Relaxed structures: Pbam Ru5Si3(010) on I4/mmm Sr4P2O(110)

5 cells of Ru5Si3(010) on 2 of Sr4P2O(110), with [101] along [1-10]; the film is strained by +4.9% and −1.9% in the plane and −1.0% along its normal. The learned potential PET-MAD placed the film on the substrate, for up to three pairs of terminations. DFT then relaxed up to 6 Å on each side of the interface, with the rest of the substrate held and the rest of the film rigid, and the same atoms of each slab alone.

The interface (14 O, 28 P, 75 Ru, 45 Si and 56 Sr atoms), relaxed in r2SCAN+rVV10:
218
Lattice="6.7825 0 0 0 15.9474 0 0 0 50.4" pbc="T T F"
Sr 1.264 7.965 6.759
Sr 4.655 15.939 6.759
O 3.233 7.956 8.053
O 6.625 15.93 8.053
P 3.565 2.25 8.362
Sr 0.074 2.724 8.387
Sr 3.473 5.25 8.389
P 0.169 5.714 8.37
P 0.173 10.224 8.362
Sr 3.466 10.697 8.387
Sr 0.082 13.224 8.389
P 3.56 13.688 8.37
Sr 1.862 -0.001 9.542
Sr 5.254 7.973 9.542
Sr 1.859 7.972 10.016
Sr 5.25 15.945 10.016
O 3.376 -0.001 11.504
O 6.767 7.972 11.504
P 0.07 2.173 11.558
Sr 3.347 2.754 11.559
Sr 6.74 5.218 11.559
P 3.462 5.798 11.562
P 3.461 10.146 11.558
Sr 6.739 10.728 11.559
Sr 3.349 13.191 11.559
P 0.071 13.771 11.562
Sr 1.696 0 13.203
Sr 5.087 0 13.203
Sr 1.696 7.974 13.203
Sr 5.087 7.974 13.203
O 0 0 14.898
P 3.391 2.155 14.898
Sr 0 2.791 14.898
Sr 3.391 5.183 14.898
P 0 5.819 14.898
O 3.391 7.974 14.898
P 0 10.129 14.898
Sr 3.391 10.765 14.898
Sr 0 13.156 14.898
P 3.391 13.793 14.898
Sr 1.696 0 16.594
Sr 5.087 0 16.594
Sr 1.696 7.974 16.594
Sr 5.087 7.974 16.594
O 3.391 0 18.29
P 0 2.155 18.29
Sr 3.391 2.791 18.29
Sr 0 5.183 18.29
P 3.391 5.819 18.29
O 0 7.974 18.29
P 3.391 10.129 18.29
Sr 0 10.765 18.29
Sr 3.391 13.156 18.29
P 0 13.793 18.29
Sr 1.696 0 19.985
Sr 5.087 0 19.985
Sr 1.696 7.974 19.985
Sr 5.087 7.974 19.985
O 0 0 21.681
P 3.391 2.155 21.681
Sr 0 2.791 21.681
Sr 3.391 5.183 21.681
P 0 5.819 21.681
O 3.391 7.974 21.681
P 0 10.129 21.681
Sr 3.391 10.765 21.681
Sr 0 13.156 21.681
P 3.391 13.793 21.681
Sr 1.696 0 23.376
Sr 5.087 0 23.376
Sr 1.696 7.974 23.376
Sr 5.087 7.974 23.376
P 0.094 2.169 24.904
Sr 3.2 2.877 25.029
P 3.528 5.864 25.004
Sr 6.671 5.131 25.072
P 3.447 10.08 25.126
Sr 6.773 10.779 25.109
Sr 3.393 13.169 25.137
P 6.724 13.829 25.063
O 3.352 15.867 25.131
O 0.039 8.034 25.167
Sr 5.269 0.291 26.452
Sr 1.947 7.836 26.567
Sr 1.675 15.881 26.875
Sr 5.26 7.947 26.968
P 3.369 2.41 28.046
P 0.351 5.593 28.105
P 2.973 13.436 28.272
Sr 3.597 5.276 28.427
P 6.563 10.335 28.443
Sr 3.423 10.607 28.431
O 6.498 0.058 28.485
Sr 6.647 13.356 28.498
Sr 0.259 2.621 28.552
O 3.349 7.873 28.737
Sr 4.118 15.906 29.228
Sr 0.949 8.002 29.595
Si 3.853 8.051 30.428
Ru 0.961 5.294 30.544
Si 0.856 10.948 30.532
Ru 3.654 2.986 30.629
Ru 2.37 12.791 30.589
Ru 0.044 0.037 30.712
Si 5.674 4.345 30.719
Ru 5.49 9.763 30.949
Si 2.111 1.199 31.015
Si 5.275 14.229 31.261
Ru 5.286 6.53 31.572
Ru 2.697 9.787 31.613
Si 5.567 1.925 31.68
Si 4.133 11.546 31.791
Ru 0.805 3.016 31.969
Si 2.826 4.739 32.039
Ru 6.377 12.362 32.027
Ru 4.075 0.245 32.084
Si 1.474 14.293 32.111
Si 0.37 7.614 32.302
Ru 2.684 7.082 32.545
Ru 0.357 9.925 32.822
Ru 5.109 4.06 32.941
Ru 3.881 13.587 32.99
Ru 1.42 0.536 33.089
Ru 0.598 5.423 33.305
Ru 4.747 8.656 33.282
Ru 1.958 11.862 33.329
Ru 3.148 2.43 33.354
Ru 6.21 14.896 33.357
Si 5.143 6.4 34.095
Ru 5.91 1.695 34.209
Si 2.591 9.573 34.175
Ru 4.675 11.307 34.333
Si 3.798 0.058 34.385
Si 1.063 3.216 34.36
Si 6.606 12.748 34.386
Ru 3.192 4.991 34.499
Ru 0.646 8.053 34.576
Ru 1.927 14.427 34.588
Si 3.959 2.795 35.524
Ru 5.963 4.349 35.528
Ru 3.283 7.572 35.503
Si 5.268 9.19 35.525
Ru 0.556 10.734 35.541
Si 2.682 12.267 35.519
Ru 4.653 13.955 35.539
Ru 1.896 1.209 35.587
Si 1.168 5.927 35.572
Si 6.592 15.607 35.57
Ru 4.626 0.659 36.608
Ru 1.913 3.849 36.608
Ru 5.983 7.038 36.608
Ru 3.27 10.228 36.608
Ru 0.557 13.417 36.608
Si 6.78 2.359 36.814
Si 4.067 5.548 36.814
Si 1.354 8.738 36.814
Si 5.424 11.927 36.814
Si 2.711 15.117 36.814
Ru 0.517 0.094 37.73
Ru 4.587 3.284 37.73
Ru 1.874 6.473 37.73
Ru 5.943 9.663 37.73
Ru 3.23 12.852 37.73
Ru 2.552 1.689 38.174
Ru 6.621 4.879 38.174
Ru 3.908 8.068 38.174
Ru 1.195 11.258 38.174
Ru 5.265 14.447 38.174
Si 4.74 0.761 39.091
Si 2.027 3.951 39.091
Si 6.097 7.14 39.091
Si 3.384 10.33 39.091
Si 0.67 13.519 39.091
Ru 6.656 2.251 39.246
Ru 3.942 5.441 39.246
Ru 1.23 8.63 39.246
Ru 5.299 11.82 39.246
Ru 2.586 15.009 39.246
Si 1.886 1.167 40.366
Ru 3.969 2.79 40.445
Si 5.956 4.356 40.366
Ru 1.256 5.98 40.445
Si 3.243 7.546 40.366
Ru 5.326 9.169 40.445
Si 0.53 10.735 40.366
Ru 2.613 12.359 40.445
Si 4.599 13.925 40.366
Ru 6.682 15.548 40.445
Ru 3.968 0.121 41.385
Ru 1.255 3.311 41.385
Ru 5.325 6.5 41.385
Ru 2.612 9.69 41.385
Ru 6.681 12.879 41.385
Si 5.966 1.696 41.499
Si 3.253 4.886 41.499
Si 0.54 8.075 41.499
Si 4.609 11.265 41.499
Si 1.896 14.454 41.499
Ru 1.38 0.738 42.65
Ru 5.449 3.927 42.65
Ru 2.736 7.117 42.65
Ru 0.023 10.306 42.65
Ru 4.093 13.496 42.65
Ru 3.307 2.273 43.041
Ru 0.594 5.463 43.041
Ru 4.664 8.652 43.041
Ru 1.951 11.842 43.041
Ru 6.02 15.031 43.041
Ru 5.459 1.31 43.7
Si 0.666 2.879 43.698
Ru 2.746 4.5 43.7
Si 4.735 6.068 43.698
Ru 0.033 7.689 43.7
Si 2.022 9.258 43.698
Ru 4.103 10.879 43.7
Si 6.092 12.447 43.698
Ru 1.39 14.068 43.7
Si 3.379 15.637 43.698

The strained slab of Pbam Ru5Si3(010) alone (75 Ru and 45 Si atoms), relaxed in r2SCAN+rVV10:
120
Lattice="6.7825 0 0 0 15.9474 0 0 0 26.88" pbc="T T F"
Si 0.568 10.711 6.924
Si 2.159 1.372 6.977
Ru 3.796 3.184 6.979
Si 6.053 4.422 7.007
Ru 1.296 5.918 7.024
Si 3.422 7.652 7.014
Ru 2.145 12.413 6.971
Ru 0.012 0.236 7.111
Ru 5.261 9.512 7.242
Si 5.316 14.317 7.239
Ru 3.964 0.193 7.888
Ru 5.283 6.526 7.889
Ru 2.428 9.563 7.909
Si 5.495 1.928 8.071
Si 3.981 11.342 8.133
Ru 0.895 3.028 8.151
Si 0.459 7.813 8.192
Ru 6.204 12.374 8.219
Si 1.477 14.195 8.316
Si 2.818 4.723 8.391
Ru 3.845 13.611 9.043
Ru 1.494 0.526 9.148
Ru 5.219 4.054 9.198
Ru 2.66 7.038 9.175
Ru 0.067 9.989 9.2
Ru 6.131 14.937 9.505
Ru 3.305 2.293 9.556
Ru 0.61 5.434 9.576
Ru 4.651 8.651 9.588
Ru 1.897 11.801 9.557
Si 3.842 0.005 10.366
Si 5.154 6.398 10.379
Si 2.491 9.563 10.434
Ru 6.042 1.74 10.517
Si 1.165 3.242 10.542
Ru 4.68 11.322 10.543
Si 6.591 12.796 10.564
Ru 3.225 4.897 10.741
Ru 0.576 8.026 10.726
Ru 1.899 14.435 10.744
Si 3.997 2.729 11.745
Si 2.654 12.293 11.733
Ru 4.607 13.965 11.699
Si 6.618 15.596 11.745
Ru 1.904 1.189 11.764
Ru 5.968 4.369 11.773
Si 1.196 5.928 11.798
Ru 3.265 7.547 11.78
Si 5.27 9.207 11.765
Ru 0.546 10.739 11.782
Ru 4.628 0.65 12.819
Ru 1.915 3.84 12.819
Ru 5.984 7.029 12.819
Ru 3.271 10.219 12.819
Ru 0.558 13.408 12.819
Si 6.782 2.35 13.025
Si 4.069 5.539 13.025
Si 1.356 8.729 13.025
Si 5.425 11.918 13.025
Si 2.712 15.108 13.025
Ru 0.519 0.085 13.941
Ru 4.588 3.275 13.941
Ru 1.875 6.464 13.941
Ru 5.945 9.654 13.941
Ru 3.232 12.843 13.941
Ru 2.553 1.68 14.386
Ru 6.623 4.87 14.386
Ru 3.91 8.059 14.386
Ru 1.197 11.249 14.386
Ru 5.266 14.438 14.386
Si 4.742 0.752 15.303
Si 2.028 3.942 15.303
Si 6.098 7.131 15.303
Si 3.385 10.321 15.303
Si 0.672 13.51 15.303
Ru 6.657 2.242 15.457
Ru 3.944 5.432 15.457
Ru 1.231 8.621 15.457
Ru 5.301 11.811 15.457
Ru 2.588 15 15.457
Si 1.888 1.158 16.578
Si 5.957 4.347 16.578
Si 3.244 7.537 16.578
Si 0.531 10.726 16.578
Si 4.601 13.916 16.578
Ru 3.971 2.781 16.657
Ru 1.258 5.971 16.657
Ru 5.327 9.16 16.657
Ru 2.614 12.35 16.657
Ru 6.684 15.539 16.657
Ru 3.97 0.112 17.596
Ru 1.257 3.302 17.596
Ru 5.326 6.491 17.596
Ru 2.613 9.681 17.596
Ru 6.683 12.87 17.596
Si 5.967 1.687 17.71
Si 3.254 4.877 17.71
Si 0.541 8.066 17.71
Si 4.611 11.256 17.71
Si 1.898 14.445 17.71
Ru 1.381 0.729 18.862
Ru 5.451 3.918 18.862
Ru 2.738 7.108 18.862
Ru 0.025 10.297 18.862
Ru 4.094 13.487 18.862
Ru 3.309 2.264 19.253
Ru 0.596 5.454 19.253
Ru 4.665 8.643 19.253
Ru 1.952 11.833 19.253
Ru 6.022 15.022 19.253
Ru 5.461 1.301 19.911
Si 0.667 2.87 19.909
Ru 2.748 4.491 19.911
Si 4.737 6.059 19.909
Ru 0.035 7.68 19.911
Si 2.024 9.249 19.909
Ru 4.104 10.87 19.911
Si 6.093 12.438 19.909
Ru 1.391 14.059 19.911
Si 3.38 15.628 19.909

The interface (14 O, 28 P, 75 Ru, 45 Si and 56 Sr atoms), relaxed in r2SCAN+rVV10:
218
Lattice="6.7825 0 0 0 15.9474 0 0 0 51.2" pbc="T T F"
Sr 1.264 7.965 6.714
Sr 4.655 15.939 6.714
O 3.233 7.956 8.008
O 6.625 15.93 8.008
P 3.565 2.25 8.317
Sr 0.074 2.724 8.341
Sr 3.473 5.25 8.344
P 0.169 5.714 8.324
P 0.173 10.224 8.317
Sr 3.466 10.697 8.341
Sr 0.082 13.224 8.344
P 3.56 13.688 8.324
Sr 1.862 -0.001 9.496
Sr 5.254 7.973 9.496
Sr 1.859 7.972 9.97
Sr 5.25 15.945 9.97
O 3.376 -0.001 11.458
P 0.07 2.173 11.512
Sr 3.347 2.754 11.514
Sr 6.74 5.218 11.514
P 3.462 5.798 11.516
O 6.767 7.972 11.458
P 3.461 10.146 11.512
Sr 6.739 10.728 11.514
Sr 3.349 13.191 11.514
P 0.071 13.771 11.516
Sr 1.696 0 13.157
Sr 5.087 0 13.157
Sr 1.696 7.974 13.157
Sr 5.087 7.974 13.157
O 0 0 14.853
P 3.391 2.155 14.853
Sr 0 2.791 14.853
Sr 3.391 5.183 14.853
P 0 5.819 14.853
O 3.391 7.974 14.853
P 0 10.129 14.853
Sr 3.391 10.765 14.853
Sr 0 13.156 14.853
P 3.391 13.793 14.853
Sr 1.696 0 16.548
Sr 5.087 0 16.548
Sr 1.696 7.974 16.548
Sr 5.087 7.974 16.548
O 3.391 0 18.244
P 0 2.155 18.244
Sr 3.391 2.791 18.244
Sr 0 5.183 18.244
P 3.391 5.819 18.244
O 0 7.974 18.244
P 3.391 10.129 18.244
Sr 0 10.765 18.244
Sr 3.391 13.156 18.244
P 0 13.793 18.244
Sr 1.696 0 19.939
Sr 5.087 0 19.939
Sr 1.696 7.974 19.939
Sr 5.087 7.974 19.939
O 0 0 21.635
P 3.391 2.155 21.635
Sr 0 2.791 21.635
Sr 3.391 5.183 21.635
P 0 5.819 21.635
O 3.391 7.974 21.635
P 0 10.129 21.635
Sr 3.391 10.765 21.635
Sr 0 13.156 21.635
P 3.391 13.793 21.635
Sr 1.696 0 23.331
Sr 5.087 0 23.331
Sr 1.696 7.974 23.331
Sr 5.087 7.974 23.331
P 0.061 2.143 24.806
Sr 3.115 2.92 24.944
P 3.482 5.868 24.904
Sr 0.039 10.811 24.881
Sr 6.564 5.072 24.976
P 3.426 10.15 24.998
O 0.003 8.295 25.07
Sr 3.458 13.189 25.083
P 6.739 13.851 25.092
O 3.343 15.748 25.121
Sr 5.197 0.379 26.526
Sr 1.91 7.873 26.475
Sr 5.212 8.1 26.899
Sr 1.626 15.924 26.86
P 0.001 5.645 27.926
P 3.249 2.367 27.966
O 3.3 7.936 28.395
O 6.465 0.088 28.512
Sr 3.783 5.258 28.5
P 0.112 10.316 28.839
P 3.205 13.496 28.837
Sr 0.296 2.722 28.957
Sr 3.542 10.443 28.996
Sr 6.735 13.575 28.974
Sr 4.179 0.189 29.617
Sr 1.28 7.559 29.627
Ru 0.357 10.543 31.089
Ru 3.394 13.495 31.223
Ru 2.241 3.977 31.619
Si 0.207 5.523 31.649
Ru 5.056 7.158 31.606
Si 5.292 11.954 31.619
Ru 6.285 0.781 31.659
Si 4.314 2.45 31.661
Si 1.466 15.096 31.661
Si 3.03 8.755 31.833
Ru 1.698 1.726 32.294
Ru 4.41 4.958 32.309
Ru 2.799 11.149 32.261
Ru 5.645 14.415 32.279
Ru 0.454 8.426 32.371
Ru 0.847 12.869 32.637
Ru 3.561 0.129 32.683
Ru 6.34 3.4 32.679
Ru 2.25 6.59 32.686
Ru 5.003 9.747 32.763
Si 0.46 10.658 33.743
Si 2.984 13.898 33.729
Si 1.704 4.367 33.833
Si 4.455 7.519 33.834
Si 5.741 1.163 33.854
Ru 3.689 2.784 33.929
Ru 6.428 6.041 33.913
Ru 4.879 12.36 33.896
Ru 0.897 15.512 33.909
Ru 2.421 9.147 34.082
Si 3.041 0.629 34.95
Ru 1.002 2.232 34.875
Si 5.79 3.85 34.942
Ru 3.729 5.422 34.881
Ru 6.454 8.655 34.939
Ru 2.282 11.829 34.878
Si 0.277 13.391 34.914
Ru 5.024 14.984 34.872
Si 1.714 6.964 34.968
Si 4.46 10.223 34.996
Ru 6.382 11.331 36.02
Ru 2.317 14.487 36.036
Ru 5.05 1.732 36.065
Ru 0.986 4.905 36.061
Ru 3.756 8.062 36.106
Si 0.176 0.231 36.291
Si 2.904 3.418 36.3
Si 5.664 6.589 36.282
Si 1.494 9.867 36.347
Si 4.234 13.013 36.302
Ru 2.388 1.15 37.149
Ru 5.101 4.339 37.149
Ru 1.032 7.529 37.149
Ru 3.745 10.718 37.149
Ru 6.458 13.908 37.149
Ru 0.354 2.745 37.593
Ru 3.067 5.935 37.593
Ru 5.78 9.124 37.593
Ru 1.71 12.314 37.593
Ru 4.423 15.503 37.593
Si 4.948 1.817 38.51
Si 0.878 5.007 38.51
Si 3.591 8.196 38.51
Si 6.305 11.386 38.51
Si 2.235 14.575 38.51
Ru 0.316 0.121 38.718
Ru 3.029 3.31 38.718
Ru 5.742 6.5 38.718
Ru 1.672 9.689 38.718
Ru 4.385 12.879 38.718
Ru 3.02 0.653 39.768
Si 0.997 2.238 39.765
Ru 5.733 3.842 39.768
Si 3.71 5.428 39.765
Ru 1.664 7.032 39.768
Si 6.423 8.617 39.765
Ru 4.377 10.221 39.768
Si 2.353 11.807 39.765
Ru 0.307 13.411 39.768
Si 5.066 14.996 39.765
Ru 5.733 1.172 40.844
Ru 1.664 4.361 40.844
Ru 4.377 7.551 40.844
Ru 0.307 10.74 40.844
Ru 3.02 13.93 40.844
Si 3.823 2.649 41.142
Si 6.536 5.838 41.142
Si 2.466 9.028 41.142
Si 5.179 12.217 41.142
Si 1.11 15.407 41.142
Ru 1.597 1.745 41.958
Ru 4.31 4.934 41.958
Ru 0.241 8.124 41.958
Ru 2.954 11.313 41.958
Ru 5.667 14.503 41.958
Ru 3.63 0.167 42.356
Ru 6.343 3.357 42.356
Ru 2.273 6.546 42.356
Ru 4.986 9.735 42.356
Ru 0.917 12.925 42.356
Si 5.965 1.061 43.271
Si 1.895 4.25 43.271
Si 4.608 7.44 43.271
Si 0.539 10.629 43.271
Si 3.252 13.819 43.271
Ru 3.77 2.735 43.611
Ru 6.483 5.925 43.611
Ru 2.413 9.114 43.611
Ru 5.126 12.303 43.611
Ru 1.057 15.493 43.611
Si 2.886 0.733 44.514
Ru 0.916 2.397 44.483
Si 5.599 3.923 44.514
Ru 3.629 5.587 44.483
Si 1.529 7.112 44.514
Ru 6.342 8.776 44.483
Si 4.242 10.302 44.514
Ru 2.273 11.965 44.483
Si 0.173 13.491 44.514
Ru 4.986 15.155 44.483

The strained slab of Pbam Ru5Si3(010) alone (75 Ru and 45 Si atoms), relaxed in r2SCAN+rVV10:
120
Lattice="6.7825 0 0 0 15.9474 0 0 0 25.92" pbc="T T F"
Ru 6.238 0.807 6.494
Si 4.212 2.405 6.507
Ru 2.168 3.996 6.494
Si 0.143 5.594 6.507
Ru 4.881 7.186 6.494
Si 2.855 8.784 6.507
Ru 0.812 10.375 6.494
Si 5.569 11.973 6.507
Ru 3.524 13.565 6.494
Si 1.499 15.163 6.507
Ru 1.645 1.75 7.24
Ru 4.358 4.94 7.24
Ru 0.288 8.129 7.24
Ru 3.001 11.319 7.24
Ru 5.714 14.508 7.24
Ru 3.576 0.212 7.553
Ru 6.29 3.401 7.553
Ru 2.22 6.591 7.553
Ru 4.933 9.78 7.553
Ru 0.863 12.97 7.553
Si 5.735 1.2 8.708
Si 1.666 4.39 8.708
Si 4.379 7.579 8.708
Si 0.309 10.769 8.708
Si 3.022 13.958 8.708
Ru 3.655 2.826 8.832
Ru 6.368 6.016 8.832
Ru 2.298 9.205 8.832
Ru 5.011 12.395 8.832
Ru 0.942 15.584 8.832
Si 3.044 0.665 9.826
Ru 0.974 2.282 9.778
Si 5.757 3.855 9.826
Ru 3.687 5.472 9.778
Si 1.687 7.044 9.826
Ru 6.4 8.661 9.778
Si 4.4 10.234 9.826
Ru 2.33 11.851 9.778
Si 0.331 13.423 9.826
Ru 5.043 15.04 9.778
Ru 5.037 1.762 10.947
Ru 0.967 4.951 10.947
Ru 3.68 8.141 10.947
Ru 6.393 11.33 10.947
Ru 2.324 14.52 10.947
Si 0.169 0.275 11.183
Si 2.882 3.464 11.183
Si 5.595 6.654 11.183
Si 1.525 9.843 11.183
Si 4.238 13.033 11.183
Ru 2.374 1.184 12.032
Ru 5.087 4.374 12.032
Ru 1.018 7.563 12.032
Ru 3.731 10.753 12.032
Ru 6.444 13.943 12.032
Ru 0.34 2.78 12.477
Ru 3.053 5.969 12.477
Ru 5.766 9.159 12.477
Ru 1.696 12.348 12.477
Ru 4.409 15.538 12.477
Si 4.934 1.852 13.394
Si 0.864 5.041 13.394
Si 3.577 8.231 13.394
Si 6.29 11.42 13.394
Si 2.221 14.61 13.394
Ru 0.301 0.155 13.601
Ru 3.014 3.345 13.601
Ru 5.728 6.534 13.601
Ru 1.658 9.724 13.601
Ru 4.371 12.913 13.601
Si 0.983 2.273 14.649
Si 3.696 5.462 14.649
Si 6.409 8.652 14.649
Si 2.339 11.841 14.649
Si 5.052 15.031 14.649
Ru 3.006 0.688 14.652
Ru 5.719 3.877 14.652
Ru 1.65 7.066 14.652
Ru 4.362 10.256 14.652
Ru 0.293 13.445 14.652
Ru 5.719 1.206 15.728
Ru 1.65 4.396 15.728
Ru 4.362 7.585 15.728
Ru 0.293 10.775 15.728
Ru 3.006 13.964 15.728
Si 3.809 2.684 16.025
Si 6.521 5.873 16.025
Si 2.452 9.063 16.025
Si 5.165 12.252 16.025
Si 1.096 15.442 16.025
Ru 1.583 1.78 16.842
Ru 4.296 4.969 16.842
Ru 0.227 8.159 16.842
Ru 2.94 11.348 16.842
Ru 5.653 14.538 16.842
Ru 3.616 0.202 17.239
Ru 6.329 3.391 17.239
Ru 2.259 6.581 17.239
Ru 4.972 9.77 17.239
Ru 0.902 12.96 17.239
Si 5.951 1.096 18.155
Si 1.881 4.285 18.155
Si 4.594 7.475 18.155
Si 0.525 10.664 18.155
Si 3.238 13.854 18.155
Ru 3.756 2.77 18.495
Ru 6.468 5.959 18.495
Ru 2.399 9.149 18.495
Ru 5.112 12.338 18.495
Ru 1.042 15.528 18.495
Si 2.872 0.768 19.398
Ru 0.902 2.432 19.366
Si 5.585 3.957 19.398
Ru 3.615 5.621 19.366
Si 1.515 7.147 19.398
Ru 6.328 8.811 19.366
Si 4.228 10.336 19.398
Ru 2.259 12 19.366
Si 0.159 13.526 19.398
Ru 4.971 15.19 19.366

The interface (14 O, 28 P, 75 Ru, 45 Si and 56 Sr atoms), relaxed in r2SCAN+rVV10:
218
Lattice="6.7825 0 0 0 15.9474 0 0 0 50.4" pbc="T T F"
Sr 1.264 7.965 6.586
Sr 4.655 15.939 6.586
O 3.233 7.956 7.88
O 6.625 15.93 7.88
P 3.565 2.25 8.189
Sr 0.074 2.724 8.213
Sr 3.473 5.25 8.216
P 0.169 5.714 8.196
P 0.173 10.224 8.189
Sr 3.466 10.697 8.213
Sr 0.082 13.224 8.216
P 3.56 13.688 8.196
Sr 1.862 -0.001 9.368
Sr 5.254 7.973 9.368
Sr 1.859 7.972 9.842
Sr 5.25 15.945 9.842
O 3.376 -0.001 11.33
O 6.767 7.972 11.33
P 0.07 2.173 11.384
Sr 3.347 2.754 11.386
Sr 6.74 5.218 11.386
P 3.462 5.798 11.388
P 3.461 10.146 11.384
Sr 6.739 10.728 11.386
Sr 3.349 13.191 11.386
P 0.071 13.771 11.388
Sr 1.696 0 13.029
Sr 5.087 0 13.029
Sr 1.696 7.974 13.029
Sr 5.087 7.974 13.029
O 0 0 14.725
P 3.391 2.155 14.725
Sr 0 2.791 14.725
Sr 3.391 5.183 14.725
P 0 5.819 14.725
O 3.391 7.974 14.725
P 0 10.129 14.725
Sr 3.391 10.765 14.725
Sr 0 13.156 14.725
P 3.391 13.793 14.725
Sr 1.696 0 16.42
Sr 5.087 0 16.42
Sr 1.696 7.974 16.42
Sr 5.087 7.974 16.42
O 3.391 0 18.116
P 0 2.155 18.116
Sr 3.391 2.791 18.116
Sr 0 5.183 18.116
P 3.391 5.819 18.116
O 0 7.974 18.116
P 3.391 10.129 18.116
Sr 0 10.765 18.116
Sr 3.391 13.156 18.116
P 0 13.793 18.116
Sr 1.696 0 19.811
Sr 5.087 0 19.811
Sr 1.696 7.974 19.811
Sr 5.087 7.974 19.811
O 0 0 21.507
P 3.391 2.155 21.507
Sr 0 2.791 21.507
Sr 3.391 5.183 21.507
P 0 5.819 21.507
O 3.391 7.974 21.507
P 0 10.129 21.507
Sr 3.391 10.765 21.507
Sr 0 13.156 21.507
P 3.391 13.793 21.507
Sr 1.696 0 23.203
Sr 5.087 0 23.203
Sr 1.696 7.974 23.203
Sr 5.087 7.974 23.203
P 0.074 2.201 24.765
Sr 3.293 2.834 24.825
P 3.512 10.166 24.798
P 0.041 13.84 24.847
O 3.374 0.135 24.942
P 3.427 5.878 24.939
Sr 6.634 10.858 24.915
Sr 6.743 5.195 24.97
O 0.016 7.894 24.997
Sr 3.274 13.16 25.008
Sr 5.346 0.119 26.259
Sr 1.98 8.216 26.309
Sr 1.833 0.074 26.799
Sr 5.195 7.967 26.809
P 6.782 10.358 28.055
O 6.659 0.007 28.164
P 3.336 2.396 28.247
P 3.225 13.635 28.178
Sr 3.419 5.353 28.326
Sr 0.12 13.36 28.322
P 6.572 5.38 28.421
O 3.281 7.919 28.355
Sr 3.535 10.64 28.539
Sr 0.139 2.456 28.698
Sr 0.951 7.829 29.126
Sr 4.585 15.926 29.304
Si 2.877 3.084 30.491
Si 5.672 6.083 30.647
Ru 6.678 10.816 30.574
Ru 3.801 7.876 30.712
Ru 2.64 13.969 30.687
Ru 1.031 4.776 30.76
Si 4.739 12.528 30.793
Si 0.697 15.615 30.883
Si 1.891 9.498 31.088
Si 4.729 9.831 31.734
Si 0.613 12.89 31.658
Ru 5.374 1.303 31.759
Ru 1.286 1.814 31.836
Si 5.907 3.657 31.8
Ru 3.826 5.016 31.792
Si 1.942 6.719 31.848
Si 3.14 0.168 31.855
Ru 6.647 8.138 31.93
Ru 2.772 11.488 31.931
Ru 5.556 14.5 31.884
Ru 3.681 2.543 32.96
Si 1.731 4.048 33.031
Si 4.56 7.135 33.022
Ru 5.449 11.857 32.976
Ru 6.507 5.652 33.091
Ru 2.662 8.786 33.121
Si 0.607 10.24 33.148
Ru 1.467 14.884 33.072
Si 3.602 13.486 33.18
Si 6.48 0.421 33.503
Ru 6.587 2.916 34.013
Ru 5.292 9.29 34.043
Ru 1.244 12.412 34.006
Ru 4.044 15.795 34.018
Ru 2.529 6.126 34.057
Ru 1.847 1.274 34.496
Ru 4.537 4.492 34.488
Ru 0.589 7.775 34.537
Ru 3.341 10.965 34.534
Ru 6.004 14.065 34.529
Si 4.071 2.272 35.4
Ru 1.906 3.91 35.549
Si 0.022 5.464 35.487
Si 5.456 11.844 35.499
Si 1.34 15.045 35.542
Ru 4.656 7.122 35.559
Si 2.753 8.682 35.557
Ru 0.584 10.341 35.642
Ru 3.287 13.596 35.581
Ru 5.983 0.788 35.724
Ru 3.287 0.249 36.705
Si 1.253 1.839 36.701
Ru 6 3.438 36.705
Si 3.966 5.029 36.701
Ru 1.93 6.628 36.705
Si 6.679 8.218 36.701
Ru 4.643 9.817 36.705
Si 2.61 11.407 36.701
Ru 0.574 13.007 36.705
Si 5.323 14.597 36.701
Ru 3.293 2.897 37.777
Ru 6.006 6.086 37.777
Ru 1.937 9.276 37.777
Ru 4.65 12.465 37.777
Ru 0.58 15.655 37.777
Si 5.209 1.406 37.984
Si 1.139 4.596 37.984
Si 3.852 7.785 37.984
Si 6.565 10.975 37.984
Si 2.496 14.164 37.984
Ru 0.62 2.332 38.899
Ru 3.333 5.521 38.899
Ru 6.046 8.71 38.899
Ru 1.976 11.9 38.899
Ru 4.689 15.089 38.899
Ru 2.662 0.73 39.343
Ru 5.375 3.92 39.343
Ru 1.306 7.109 39.343
Ru 4.019 10.299 39.343
Ru 6.732 13.488 39.343
Si 3.18 2.976 40.264
Si 5.893 6.165 40.264
Si 1.824 9.355 40.264
Si 4.537 12.544 40.264
Si 0.467 15.734 40.264
Ru 5.312 1.313 40.511
Ru 1.242 4.502 40.511
Ru 3.955 7.692 40.511
Ru 6.668 10.881 40.511
Ru 2.599 14.071 40.511
Si 3.365 0.193 41.499
Ru 1.253 1.808 41.473
Si 6.079 3.382 41.499
Ru 3.966 4.998 41.473
Si 2.009 6.572 41.499
Ru 6.679 8.187 41.473
Si 4.722 9.761 41.499
Ru 2.61 11.377 41.473
Si 0.652 12.951 41.499
Ru 5.323 14.566 41.473
Ru 3.879 2.416 42.727
Ru 6.592 5.605 42.727
Ru 2.522 8.795 42.727
Ru 5.236 11.984 42.727
Ru 1.166 15.174 42.727
Si 6.021 0.721 42.881
Si 1.952 3.911 42.881
Si 4.665 7.1 42.881
Si 0.595 10.29 42.881
Si 3.308 13.479 42.881
Ru 6.643 2.906 43.694
Ru 2.574 6.096 43.694
Ru 5.287 9.285 43.694
Ru 1.217 12.474 43.694
Ru 3.93 15.664 43.694
Ru 1.865 1.35 43.875
Ru 4.578 4.539 43.875
Ru 0.508 7.729 43.875
Ru 3.221 10.918 43.875
Ru 5.934 14.108 43.875
